Relaxed crystal structures

La2Mn3RhP4 (P-4m2), relaxed in r2SCAN:
{"group": "P-4m2", "cell": {"a": 3.942, "c": 11.756}, "sites": [["La", "2g", 0, 0.5, 0.2591], ["Mn", "1a", 0, 0, 0], ["Mn", "1b", 0.5, 0.5, 0], ["Mn", "1c", 0.5, 0.5, 0.5], ["Rh", "1d", 0, 0, 0.5], ["P", "2g", 0, 0.5, 0.6156], ["P", "2g", 0, 0.5, 0.8832]]}

MnRhPo (F-43m), relaxed in r2SCAN:
{"group": "F-43m", "cell": {"a": 6.307}, "sites": [["Mn", "4a", 0, 0, 0], ["Po", "4b", 0.5, 0.5, 0.5], ["Rh", "4c", 0.25, 0.25, 0.25]]}

K2MnRhH6 (Fm-3m), relaxed in r2SCAN:
{"group": "Fm-3m", "cell": {"a": 7.72}, "sites": [["Rh", "4a", 0, 0, 0], ["Mn", "4b", 0.5, 0.5, 0.5], ["K", "8c", 0.25, 0.25, 0.25], ["H", "24e", 0.2273, 0, 0]]}

Mn2RhTe2 (P-4m2), relaxed in r2SCAN:
{"group": "P-4m2", "cell": {"a": 4.241, "c": 6.056}, "sites": [["Rh", "1a", 0, 0, 0], ["Mn", "2g", 0, 0.5, 0.2615], ["Te", "2g", 0, 0.5, 0.7324]]}

Mn4Rh3Te4 (R3m), relaxed in r2SCAN:
{"group": "R3m", "cell": {"a": 4.307, "c": 42.006}, "sites": [["Mn", "3a", 0, 0, 0], ["Mn", "3a", 0, 0, 0.2471], ["Mn", "3a", 0, 0, 0.4945], ["Mn", "3a", 0, 0, 0.7427], ["Rh", "3a", 0, 0, 0.3107], ["Rh", "3a", 0, 0, 0.558], ["Rh", "3a", 0, 0, 0.8058], ["Te", "3a", 0, 0, 0.1179], ["Te", "3a", 0, 0, 0.3746], ["Te", "3a", 0, 0, 0.6214], ["Te", "3a", 0, 0, 0.8696]]}

Mn4Rh3Te4 (Pmm2), relaxed in r2SCAN:
{"group": "Pmm2", "cell": {"a": 4.412, "b": 4.344, "c": 12.281}, "sites": [["Mn", "1a", 0, 0, 0.0005], ["Mn", "1d", 0.5, 0.5, 0], ["Mn", "1b", 0, 0.5, 0.3767], ["Mn", "1c", 0.5, 0, 0.6343], ["Rh", "1a", 0, 0, 0.2546], ["Rh", "1a", 0, 0, 0.5192], ["Rh", "1d", 0.5, 0.5, 0.4883], ["Te", "1b", 0, 0.5, 0.1301], ["Te", "1c", 0.5, 0, 0.3647], ["Te", "1b", 0, 0.5, 0.6424], ["Te", "1c", 0.5, 0, 0.8684]]}

Mn4Rh3Te4 (I-42m), relaxed in r2SCAN:
{"group": "I-42m", "cell": {"a": 6.069, "c": 12.178}, "sites": [["Mn", "8i", 0.2405, 0.2405, 0.1205], ["Te", "8i", 0.2428, 0.2428, 0.8782], ["Rh", "2b", 0, 0, 0.5], ["Rh", "4d", 0, 0.5, 0.25]]}
